Relaxed structures: amorphous SiO2/HfO2 with an oxide layer of 75% Al and 25% U

Each slab has the added oxide between SiO2 below and HfO2 above. Learned potentials melted, quenched and relaxed it. DFT then relaxed only its middle, for up to 12 steps.

A slab (Al6Hf24O111Si24U2), relaxed in r2SCAN:
167
Lattice="10.5 0 0 0 10.5 0 0 0 29" pbc="T T F"
O 1.002 2.716 5.332
O 2.104 0.169 5.395
O 9.487 4.816 5.45
O 2.278 7.878 5.354
O 1.642 5.239 5.461
O 3.65 2.209 5.598
O 10.461 9.365 5.657
Si 2.14 1.703 5.947
Si 0.465 4.179 5.875
Si 1.547 9.244 5.936
O 4.192 6.049 6.04
O 9.032 7.354 6.04
O 7.857 9.764 6.003
O 6.905 5.936 6.098
Si 2.596 6.413 6.059
O 5.622 3.816 6.197
Si 8.516 5.862 6.311
O 6.033 1.217 6.369
Si 4.952 2.414 6.545
Si 9.152 8.893 6.469
Si 5.515 5.344 6.712
Si 6.982 0.121 7.071
O 0.287 3.91 7.465
O 1.738 9.137 7.54
O 2.01 1.713 7.583
O 2.138 6.531 7.614
O 8.753 5.523 7.875
O 6.092 9.52 7.901
O 8.085 0.843 8.055
O 4.447 2.524 8.096
O 9.304 9.105 8.104
O 5.449 5.414 8.348
Si 2.284 7.912 8.436
O 3.814 0.083 8.463
Si 3.244 1.565 8.625
Si 9.769 4.477 8.565
O 3.886 8.082 8.685
Si 4.805 9.402 8.872
Si 8.975 10.374 9.059
O 8.959 3.271 9.289
O 0.145 5.216 9.68
O 1.445 7.838 9.805
O 10.285 0.377 9.855
Si 5.971 5.453 9.891
O 2.82 2.069 10.102
O 7.023 6.626 10.247
O 6.688 4.057 10.299
O 8.02 9.986 10.348
O 5.316 9.621 10.351
Si 8.111 3.417 10.672
O 4.694 5.63 10.929
O 7.768 1.968 11.3
Si 0.123 4.904 11.26
Si 1.415 7.606 11.408
Si 2.166 2.448 11.53
O 1.259 3.773 11.546
Al 0.149 10.487 11.511
O 9.122 4.324 11.63
Si 7.836 0.408 11.669
O 0.487 6.355 11.88
Al 7.24 6.988 11.919
O 2.927 7.3 11.864
Si 5.316 9.433 11.926
O 1.342 1.147 12.046
O 0.95 9.024 12.059
Si 4.312 6.567 12.191
O 5.51 7.809 12.184
O 3.843 9.814 12.419
O 6.569 10.297 12.465
O 9.192 0.276 12.62
O 3.281 2.547 12.7
O 8.48 7.843 12.73
O 6.763 5.756 13.062
O 5.789 3.38 13.22
Si 4.547 2.526 13.72
O 4.185 5.982 13.685
U 2.483 10.397 13.848
O 4.787 0.959 14.099
O 0.672 0.163 14.394
Al 9.434 0.576 14.477
O 2.59 8.588 14.631
O 1.175 5.655 14.708
Hf 8.299 7.756 14.67
U 6.21 4.837 14.791
O 6.406 8.399 14.809
O 9.18 2.109 15.109
O 4.273 3.029 15.255
Hf 2.817 6.463 15.297
O 7.774 5.943 15.415
O 8.96 9.636 15.385
O 2.907 0.667 15.723
O 6.945 3.483 15.8
Al 4.674 1.325 15.922
O 9.857 7.382 15.985
Al 0.256 5.853 16.208
Si 5.718 8.708 16.214
O 4.091 5.308 16.312
O 4.274 7.902 16.405
O 5.131 10.179 16.441
Al 9.917 8.996 16.786
Hf 9.217 2.585 17.07
O 1.733 6.357 17.112
O 10.321 4.519 17.249
O 1.123 9.217 17.169
Hf 3.077 9.657 17.214
O 6.567 8.155 17.449
O 0.243 1.522 17.542
O 5.258 1.994 17.452
O 7.966 1.073 17.581
O 5.949 5.26 17.747
Hf 4.385 3.783 17.834
O 2.511 3.211 18.136
Hf 4.504 6.774 18.211
O 9.334 8.863 18.412
O 3.05 0.51 18.522
O 8.097 3.32 18.73
O 3.076 8.257 18.717
Hf 6.694 1.581 18.938
Hf 1.385 4.931 18.857
O 3.426 5.362 18.982
Hf 1.455 1.615 19.078
Hf 7.514 8.41 19.244
Hf 1.069 8.51 19.192
Hf 7.23 5.008 19.264
O 8.308 6.596 19.283
O 5.57 3.373 19.593
O 6.28 10.212 19.557
O 0.493 3.341 19.712
O 0.566 6.667 19.655
O 5.771 6.963 19.703
O 0.582 10.345 19.752
O 1.721 1.547 21.312
O 6.968 1.543 21.3
O 1.724 5.045 21.319
O 6.971 5.05 21.302
O 1.721 8.54 21.312
O 6.969 8.542 21.306
O 4.441 1.536 21.5
O 9.696 1.546 21.502
O 4.446 5.039 21.509
O 9.697 5.042 21.506
O 4.444 8.536 21.506
O 9.695 8.544 21.5
Hf 0.314 3.294 21.8
Hf 5.557 3.288 21.784
Hf 0.315 6.793 21.797
Hf 5.563 6.789 21.794
Hf 0.312 10.293 21.791
Hf 5.558 10.288 21.789
Hf 2.977 1.535 22.897
Hf 8.224 1.543 22.886
Hf 2.98 5.036 22.902
Hf 8.224 5.042 22.889
Hf 2.977 8.534 22.897
Hf 8.227 8.543 22.889
O 1.685 3.288 23.275
O 4.128 3.282 23.319
O 6.932 3.295 23.251
O 9.372 3.291 23.321
O 1.684 6.795 23.274
O 4.128 6.784 23.324
O 6.934 6.794 23.268
O 9.374 6.795 23.315
O 1.685 10.292 23.263
O 4.128 10.285 23.322
O 6.933 10.299 23.258
O 9.374 10.293 23.314

A slab (Al6Hf24O111Si24U2), relaxed in r2SCAN:
167
Lattice="10.5 0 0 0 10.5 0 0 0 29" pbc="T T F"
O 3.56 4.599 5.212
O 1.228 3.155 5.415
O 5.62 2.829 5.539
O 6.222 5.467 5.467
O 1.014 5.761 5.565
O 0.452 0.403 5.81
O 6.392 0.08 5.923
Si 5.069 4.354 5.859
Si 2.032 4.522 5.864
O 8.871 6.285 5.88
O 6.923 8.059 5.988
O 0.21 8.219 6.07
Si 7.275 6.494 6.221
Si 0.953 1.858 6.376
Si 10.4 6.647 6.367
Si 6.131 1.59 6.491
Si 10.399 9.663 6.743
Si 7.186 9.444 6.802
O 8.786 9.761 6.913
O 2.431 1.623 6.986
O 7.603 1.926 7.05
O 10.278 2.245 7.43
O 4.848 4.446 7.466
O 2.263 4.556 7.476
O 5.017 1.381 7.644
O 8.531 4.134 7.806
O 7.056 6.276 7.813
Si 8.781 2.547 7.938
O 0.083 6.417 7.977
Si 3.51 1.493 8.178
O 0.661 9.747 8.188
O 6.623 9.384 8.338
Si 3.548 4.322 8.435
Si 7.683 5.137 8.744
O 3.064 0.186 8.987
O 3.448 2.837 9.082
O 8.611 1.998 9.431
O 6.5 4.28 9.382
O 3.68 5.468 9.548
Si 10.266 6.132 9.513
Si 1.645 10.058 9.489
O 8.697 5.867 9.747
Si 6.468 9.173 9.993
O 0.651 4.894 10.054
O 0.745 0.56 10.424
O 2.294 8.899 10.449
O 4.899 9.224 10.371
O 0.06 7.385 10.501
O 7.398 10.361 10.528
Si 7.821 1.38 10.701
Si 6.418 3.775 10.903
O 6.407 2.147 10.977
O 6.992 7.958 11.02
Si 3.89 5.498 11.163
Si 3.681 8.671 11.303
O 7.861 4.099 11.506
O 5.185 4.591 11.533
O 0.611 2.934 11.649
Si 1.086 4.475 11.566
O 3.902 7.072 11.586
Si 0.121 1.397 11.659
O 9.006 1.346 11.824
O 2.646 4.686 11.769
Si 10.498 7.295 12.111
O 0.392 5.702 12.531
Si 7.385 7.737 12.611
O 9.032 7.66 12.706
O 3.708 9.49 12.736
O 0.977 8.319 12.801
O 0.661 0.758 13.079
Al 7.867 4.678 13.073
O 7.011 6.223 13.124
O 6.826 8.782 13.711
O 3.223 1.409 13.932
O 9.319 4.326 13.907
Al 0.654 9.597 13.885
O 4.447 5.185 14.014
O 1.497 3.712 14.058
Si 3.483 10.344 14.118
Al 1.625 2.027 14.243
O 6.894 3.745 14.203
Al 0.371 4.901 14.499
O 2.094 9.837 14.855
U 5.86 5.434 15.116
Al 5.958 8.847 15.264
O 10.197 9.114 15.286
O 4.648 10.108 15.268
O 5.155 7.307 15.414
O 7.899 1.173 15.493
O 0.427 6.374 15.481
O 0.531 1.457 15.56
U 8.797 2.85 15.56
Al 9.562 7.522 15.745
O 7.989 6.709 15.867
O 10.276 4.067 16.165
O 7.532 4.201 16.562
O 4.705 4.444 16.55
Hf 0.97 10.428 16.749
O 6.415 9.325 16.969
O 2.624 9.392 17.32
O 2.64 1.379 17.426
Hf 4.294 0.135 17.481
O 9.011 2.051 17.515
O 9.717 7.284 17.545
O 5.963 1.42 17.603
Hf 0.808 5.769 17.574
O 2.57 6.811 17.557
O 9.657 10.028 17.648
Hf 7.772 0.322 17.713
Hf 8.01 5.749 17.828
O 6.021 6.405 17.84
O 2.139 4.336 18.081
Hf 4.045 5.475 18.057
O 9.8 4.835 18.574
Hf 2.572 2.623 19.036
Hf 6.119 8.072 19.045
O 4.493 9.308 18.972
Hf 5.977 2.756 19.139
O 7.466 4.096 19.113
Hf 2.555 8.24 19.058
Hf 9.328 3.022 19.211
Hf 9.688 8.515 19.185
O 7.729 9.389 19.188
O 4.353 3.947 19.293
O 0.944 9.44 19.309
O 4.233 1.432 19.54
O 0.69 2.054 19.508
O 0.843 6.862 19.494
O 7.75 1.535 19.585
O 4.255 6.878 19.618
O 7.885 6.899 19.563
O 2.522 2.753 21.229
O 6.024 2.756 21.227
O 9.515 2.759 21.231
O 2.538 8.002 21.223
O 6.031 8.005 21.223
O 9.523 8.007 21.229
O 2.526 0.227 21.418
O 6.03 0.23 21.417
O 9.528 0.229 21.421
O 2.53 5.475 21.422
O 6.03 5.477 21.425
O 9.53 5.481 21.432
Hf 0.777 1.343 21.712
Hf 4.278 1.344 21.707
Hf 7.778 1.348 21.71
Hf 0.782 6.59 21.712
Hf 4.282 6.593 21.709
Hf 7.778 6.596 21.715
Hf 2.528 4.006 22.815
Hf 6.027 4.007 22.815
Hf 9.525 4.008 22.819
Hf 2.532 9.255 22.807
Hf 6.031 9.258 22.807
Hf 9.529 9.259 22.812
O 0.772 2.711 23.185
O 4.277 2.713 23.182
O 7.771 2.714 23.187
O 0.782 5.153 23.244
O 4.276 5.156 23.24
O 7.777 5.157 23.244
O 0.787 7.961 23.179
O 4.285 7.963 23.18
O 7.775 7.966 23.187
O 0.78 10.402 23.238
O 4.279 10.406 23.232
O 7.781 10.408 23.235

A slab (Al6Hf24O111Si24U2), relaxed in r2SCAN:
167
Lattice="10.5 0 0 0 10.5 0 0 0 29" pbc="T T F"
O 8.038 7.598 5.336
O 1.297 8.131 5.422
O 9.515 9.741 5.359
O 1.614 5.299 5.539
O 1.598 0.231 5.586
O 8.597 4.931 5.722
O 2.584 2.646 5.836
O 6.602 9.758 5.815
Si 0.568 9.525 5.919
Si 8.099 9.102 5.966
O 4.185 0.449 6.297
O 0.085 3.268 6.334
Si 1.607 3.85 6.344
Si 8.619 6.443 6.3
Si 1.216 6.733 6.262
Si 2.69 1.112 6.419
O 10.165 6.702 6.702
Si 9.147 3.828 6.797
O 7.977 2.748 6.963
Si 5.559 10.349 6.955
O 0.426 9.484 7.545
O 2.138 6.81 7.597
O 8.351 9.051 7.578
O 6.371 1.012 7.702
O 7.773 6.522 7.673
O 2.039 4.202 7.862
O 2.243 1.185 7.988
O 9.152 0.88 8.163
Si 7.746 1.691 8.159
O 5.19 9.317 8.187
O 9.245 4.48 8.306
Si 9.56 9.828 8.333
Si 2.451 5.575 8.61
O 6.657 4.666 8.932
Si 8.066 5.465 8.853
O 4.051 5.562 8.855
Si 1.598 0.332 9.3
O 2.614 9.574 9.276
Si 4.213 9.495 9.489
O 7.605 2.262 9.683
Si 5.298 5.014 9.741
O 0.069 10.181 9.678
O 1.513 5.574 9.883
O 4.77 0.363 10.081
O 8.553 5.972 10.334
O 1.852 1.423 10.504
O 4.243 8.256 10.54
O 4.808 3.779 10.656
O 5.572 6.196 10.813
O 8.047 0.147 11.121
Si 7.743 1.731 11.194
Si 1.608 5.326 11.464
Si 4.331 6.995 11.496
O 9.026 8.192 11.518
Al 4.778 0.792 11.699
Si 9.217 6.582 11.712
O 3.01 6.097 11.831
O 6.205 1.927 11.926
Si 2.148 2.158 11.913
O 1.675 3.737 11.886
O 0.261 6.074 11.962
O 8.901 2.488 12.05
O 3.79 2.177 12.181
Si 5.271 3.396 12.183
Si 8.532 9.556 12.257
O 6.645 4.396 12.396
O 4.387 9.996 12.683
O 4.956 7.238 12.997
O 9.82 10.151 13.039
O 1.544 1.159 13.058
O 8.586 6.195 13.203
O 1.925 8.386 13.235
O 7.243 9.384 13.189
O 4.713 4.029 13.594
Si 9.052 2.738 13.672
U 6.365 5.801 13.914
Si 0.377 0.441 13.956
O 9.808 4.116 14.038
Hf 5.372 9.098 14.031
O 7.62 2.351 14.257
O 10.127 1.779 14.511
Al 9.384 5.743 14.75
O 0.965 6.069 14.775
O 6.685 7.597 14.901
U 1.813 7.884 14.97
O 7.554 5.061 15.137
O 2.521 3.547 15.244
O 0.739 9.993 15.248
Al 4.212 3.885 15.321
O 5.411 0.071 15.351
O 3.791 8.635 15.386
O 9.422 7.406 15.603
O 4.816 5.581 15.741
Hf 6.958 1.335 15.82
Hf 0.703 3.615 15.861
O 5.316 2.739 16.035
Al 8.003 8.376 16.006
O 8.027 10.118 16.1
O 9.713 4.961 16.411
O 0.498 2.003 17.05
Hf 4.324 10.125 17.039
O 1.587 7.829 17.064
O 2.498 0.077 17.235
O 7.7 2.303 17.328
O 1.433 4.831 17.384
O 7.022 7.714 17.37
Hf 0.536 10.152 17.5
Hf 10.498 6.412 17.593
Hf 5.397 6.391 17.652
O 6.302 4.597 17.763
O 5.675 0.926 17.867
Al 5.54 2.865 17.853
O 9.678 8.462 17.976
O 4.375 8.456 18.116
O 3.925 3.316 18.334
O 9.678 0.6 18.667
Al 10.444 2.231 18.707
O 3.77 6.119 18.783
O 9.068 6.082 18.928
Hf 7.681 1.151 19.013
Hf 2.557 4.423 19.008
Hf 7.776 4.493 19.119
Hf 2.62 7.94 19.082
Hf 8.021 7.994 19.101
O 9.049 2.993 19.349
O 1.392 9.503 19.323
O 1.254 6.426 19.421
O 6.58 6.418 19.527
O 7.078 9.748 19.485
O 6.461 2.807 19.554
O 1.263 2.925 19.566
O 2.543 1.068 21.174
O 7.793 1.068 21.179
O 2.541 4.568 21.177
O 7.793 4.568 21.18
O 2.543 8.068 21.173
O 7.795 8.067 21.179
O 0.014 1.068 21.367
O 5.265 1.068 21.371
O 0.013 4.569 21.371
O 5.263 4.566 21.37
O 0.014 8.069 21.37
O 5.267 8.067 21.37
Hf 1.129 2.819 21.658
Hf 6.381 2.818 21.663
Hf 1.128 6.319 21.657
Hf 6.38 6.316 21.661
Hf 1.13 9.818 21.656
Hf 6.381 9.817 21.66
Hf 3.793 1.066 22.761
Hf 9.046 1.066 22.762
Hf 3.792 4.565 22.761
Hf 9.043 4.567 22.765
Hf 3.793 8.066 22.758
Hf 9.044 8.068 22.763
O 2.498 2.819 23.133
O 7.75 2.82 23.138
O 2.497 6.322 23.132
O 7.748 6.319 23.137
O 2.499 9.821 23.13
O 7.749 9.82 23.136
O 4.94 2.817 23.188
O 10.191 2.816 23.184
O 4.938 6.316 23.183
O 10.19 6.318 23.186
O 4.94 9.816 23.183
O 10.192 9.818 23.183

A slab (Al6Hf24O111Si24U2), relaxed in r2SCAN:
167
Lattice="10.5 0 0 0 10.5 0 0 0 29" pbc="T T F"
O 3.55 8.438 5.199
O 6.117 7.909 5.261
O 8.722 7.001 5.431
O 0.806 8.001 5.393
O 2.307 5.9 5.64
Si 2.321 7.546 5.821
O 5.354 0.035 5.858
O 6.654 5.325 5.901
Si 4.986 8.916 5.886
Si 7.18 6.887 5.991
O 6.625 2.439 6.263
Si 10.06 7.42 6.297
O 7.717 10.283 6.727
Si 6.469 0.862 6.783
O 0.992 3.598 6.834
Si 6.401 3.985 6.844
Si 1.484 5.181 6.888
O 0.138 6.085 7.058
O 9.618 8.591 7.349
O 4.889 4.062 7.413
O 2.421 7.739 7.436
O 7.299 7.582 7.477
O 4.834 8.659 7.492
Si 8.091 9.01 7.714
O 7.447 4.266 8.043
O 2.571 5.163 8.114
Si 1.266 2.675 8.169
O 0.709 1.144 8.281
Si 3.432 8.661 8.286
O 2.777 10.134 8.279
O 6.251 1.048 8.408
O 2.889 2.609 8.36
Si 3.678 4.028 8.48
Si 1.572 0.154 9.241
O 7.767 9.546 9.213
Si 8.163 4.758 9.338
O 0.409 3.419 9.358
O 9.206 5.824 9.542
Si 6.84 0.283 9.746
O 3.752 8.104 9.784
O 4.125 4.422 9.967
O 0.585 9.67 10.069
O 2.401 0.915 10.373
O 7.588 3.849 10.53
O 5.468 10.339 10.486
Si 0.667 4.055 10.808
O 1.448 5.454 10.881
O 7.644 0.992 10.992
Al 3.18 4.929 11.342
Si 4.184 7.807 11.328
O 2.025 3.244 11.361
O 10.374 7.498 11.375
O 5.62 7.027 11.498
Si 0.101 9.05 11.511
Si 2.51 1.728 11.739
O 9.91 3.974 11.794
O 3.065 6.798 11.92
Si 4.905 0.066 11.98
Si 8.293 4.105 11.981
O 9.326 9.92 12.14
O 4.043 1.422 12.222
Al 1.227 6.753 12.187
O 4.121 9.174 12.233
O 7.793 5.574 12.448
O 1.21 9.068 12.739
O 3.78 4.361 12.843
Si 6.575 6.63 12.792
O 1.53 1.269 12.862
O 7.954 2.805 12.901
O 6.096 0.279 13.087
U 8.078 0.711 13.119
O 7.036 8.073 13.392
O 0.96 5.853 13.615
Al 1.219 10.419 13.867
O 5.806 5.942 14.013
O 10.147 0.65 14.326
Hf 4.528 4.605 14.517
O 10.488 3.26 14.798
Al 0.421 4.915 14.859
Si 7.258 8.265 15.024
O 5.374 2.928 15.14
O 7.763 9.854 15.105
O 8.206 1.784 15.22
O 2.289 0.013 15.277
Si 9.842 1.932 15.324
O 2.83 3.068 15.256
O 8.439 7.245 15.393
U 3.915 1.662 15.795
O 3.54 5.726 15.808
O 0.471 8.454 15.962
O 6.035 8.147 16.08
O 5.172 0.436 16.442
O 10.491 5.446 16.417
Al 1.806 9.344 16.543
O 3.04 8.184 16.812
Hf 8.085 0.467 16.939
O 10.021 1.404 16.864
Hf 9.609 7.481 16.962
Si 3.266 6.642 17.073
O 9.111 9.339 17.72
O 7.044 2.009 17.939
O 3.949 2.188 17.879
O 2.138 5.893 17.997
O 7.598 6.89 18.01
O 1.572 10.302 18.031
Hf 5.914 8.032 18.083
O 6.837 9.908 18.213
O 1.256 2.763 18.313
Hf 0.431 4.682 18.291
O 4.431 6.631 18.282
Al 0.424 1.158 18.569
Hf 5.351 0.833 18.711
O 10.063 6.45 18.715
O 4.438 9.465 18.818
O 9.248 4.051 19.126
O 9.252 0.989 19.307
Hf 2.851 2.754 19.713
Hf 7.84 2.787 19.693
Hf 8.308 6.298 19.773
Hf 8.286 9.618 19.799
Hf 2.693 9.832 19.751
O 4.029 4.314 19.885
Hf 3.05 6.013 19.862
O 3.938 1.08 20.14
O 2.117 7.965 20.133
O 6.686 8.003 20.124
O 1.376 1.006 20.2
O 6.968 4.543 20.211
O 1.482 4.645 20.165
O 6.703 1.027 20.269
O 9.245 8.068 20.319
O 2.657 2.779 21.87
O 7.906 2.776 21.869
O 2.658 6.268 21.869
O 7.907 6.273 21.868
O 2.66 9.769 21.864
O 7.913 9.771 21.868
O 0.127 2.772 22.059
O 5.378 2.773 22.063
O 0.129 6.271 22.06
O 5.379 6.271 22.065
O 0.133 9.772 22.067
O 5.383 9.77 22.057
Hf 1.244 1.023 22.349
Hf 6.496 1.023 22.345
Hf 1.248 8.02 22.347
Hf 1.248 4.522 22.351
Hf 6.496 4.522 22.351
Hf 6.499 8.021 22.35
Hf 3.912 9.769 23.448
Hf 3.909 2.772 23.456
Hf 9.158 2.772 23.453
Hf 3.91 6.27 23.456
Hf 9.161 6.271 23.454
Hf 9.16 9.771 23.456
O 2.613 1.024 23.82
O 7.861 1.025 23.821
O 2.614 4.529 23.829
O 7.865 4.529 23.826
O 2.617 8.022 23.819
O 7.867 8.024 23.826
O 5.054 1.019 23.87
O 10.303 1.023 23.878
O 5.058 4.518 23.881
O 10.308 4.519 23.877
O 5.059 8.023 23.877
O 10.309 8.019 23.877

A slab (Al6Hf24O111Si24U2), relaxed in r2SCAN:
167
Lattice="10.5 0 0 0 10.5 0 0 0 29" pbc="T T F"
O 10.174 3.996 5.214
O 0.719 6.55 5.282
O 10.313 9.225 5.375
O 7.575 3.194 5.516
O 9.475 1.37 5.606
O 2.319 4.42 5.593
O 6.128 1.006 5.692
Si 0.816 5 5.847
Si 9.132 2.937 5.923
O 4.923 3.544 5.867
Si 0.765 8.012 5.986
O 2.261 8.677 6.046
O 4.152 6.164 6.135
Si 6.217 2.586 6.193
Si 10.264 0.127 6.259
O 5.412 8.695 6.269
O 3.888 0.28 6.446
Si 3.755 4.588 6.366
O 1.303 0.606 6.475
Si 5.433 10.312 6.587
Si 2.505 10.096 6.848
Si 4.936 7.294 7.012
O 0.504 5.069 7.445
O 9.269 3.171 7.527
O 6.242 6.45 7.459
O 0.287 7.834 7.53
O 9.679 10.195 7.722
O 6.409 2.52 7.819
O 3.454 4.271 7.929
O 8.171 8.088 7.88
O 6.099 10.469 8.069
Si 9.75 4.507 8.312
O 4.032 7.667 8.316
Si 9.619 8.668 8.28
O 8.523 5.543 8.438
O 2.544 9.824 8.44
Si 7.463 6.754 8.451
Si 6.594 1.3 8.88
Si 3.327 8.699 9.336
O 8.103 0.999 9.483
O 2.304 2.586 9.461
Si 3.062 3.997 9.456
O 10.114 4.095 9.82
O 9.555 9.069 9.842
O 6.972 7.037 9.954
O 5.572 1.557 10.082
O 2.018 5.037 10.194
O 4.506 9.354 10.223
Si 9.194 0.124 10.316
O 4.417 4.188 10.357
O 2.336 7.981 10.421
O 0.291 0.711 10.681
Al 1.751 1.798 10.893
Si 0.702 4.456 10.954
Si 6.824 6.844 11.547
O 3.289 1.328 11.583
Si 4.896 1.438 11.556
Si 5.123 4.29 11.804
O 6.412 5.273 11.785
Si 4.813 9.194 11.812
O 1.009 3.137 11.874
O 0.084 5.59 11.934
O 8.781 10.452 11.87
Si 2.127 8.225 12.029
O 5.631 7.829 12.075
O 5.493 0.085 12.278
O 5.456 2.783 12.319
O 0.717 8.858 12.327
Al 10.439 10.352 12.347
O 8.102 7.248 12.395
O 3.405 9.018 12.585
O 4.156 4.929 12.945
O 2.075 6.857 12.983
Si 0.608 6.106 13.364
O 0.681 0.905 13.473
Al 8.541 7.468 14.031
O 9.249 4.62 14.065
O 10.19 7.033 14.248
O 1.338 4.961 14.301
Hf 3.238 5.645 14.418
U 0.406 2.574 14.49
O 9.012 2.253 14.621
O 7.398 6.279 14.895
O 2.308 2.484 14.973
O 4.115 7.373 15.045
O 8.372 8.843 15.092
U 8.245 4.278 15.541
O 2.953 9.968 15.49
O 4.42 4.958 15.926
Hf 5.708 6.607 15.864
O 0.44 1.223 16.249
O 6.054 8.748 16.248
O 10.272 3.82 16.284
Al 4.347 9.393 16.344
Hf 2.515 1.057 16.456
O 6.643 3.957 16.458
Si 7.721 8.952 16.531
O 4.525 0.501 17.106
O 8.237 10.252 17.401
O 8.65 5.327 17.6
O 3.144 2.78 17.718
O 7.98 7.901 17.742
O 5.911 6.268 17.799
Hf 9.983 0.757 18.009
O 8.612 2.404 18.032
Hf 4.795 4.301 18
O 3.921 8.695 17.958
O 1.526 0.01 18.173
O 3.575 6.014 18.238
Hf 10 3.967 18.321
O 5.579 2.497 18.541
Al 5.03 0.873 18.716
Al 4.807 7.364 18.772
O 0.485 2.228 18.954
O 1.19 4.521 19.218
Hf 7.657 6.21 19.207
O 1.249 7.799 19.281
O 6.421 4.514 19.419
Hf 2.504 9.279 19.404
Hf 2.362 2.65 19.512
Hf 7.771 9.294 19.478
O 6.502 0.451 19.567
Hf 7.306 2.654 19.56
Hf 2.213 6.133 19.634
O 6.285 7.827 19.672
O 9.214 0.306 19.88
O 3.615 0.756 19.857
O 3.681 4.141 19.973
O 8.871 4.187 19.996
O 3.697 7.646 20.13
O 8.904 7.633 20.059
O 2.528 2.421 21.636
O 7.779 2.423 21.641
O 2.519 5.907 21.639
O 7.769 5.907 21.641
O 2.526 9.411 21.638
O 7.779 9.411 21.639
O 5.053 2.416 21.833
O 10.302 2.413 21.831
O 5.045 5.915 21.84
O 10.296 5.909 21.835
O 5.049 9.412 21.834
O 10.303 9.408 21.827
Hf 3.938 0.666 22.122
Hf 9.189 0.66 22.121
Hf 3.932 4.164 22.126
Hf 9.179 4.16 22.127
Hf 3.932 7.662 22.126
Hf 9.184 7.659 22.123
Hf 1.27 2.412 23.219
Hf 6.521 2.415 23.223
Hf 1.265 5.908 23.223
Hf 6.516 5.913 23.226
Hf 1.269 9.408 23.218
Hf 6.519 9.412 23.221
O 0.121 0.658 23.646
O 2.56 0.664 23.587
O 5.372 0.664 23.649
O 7.812 0.665 23.587
O 2.556 4.161 23.597
O 7.806 4.164 23.602
O 2.557 7.66 23.594
O 7.809 7.66 23.592
O 0.115 4.159 23.652
O 5.365 4.164 23.655
O 0.117 7.661 23.651
O 5.367 7.667 23.656
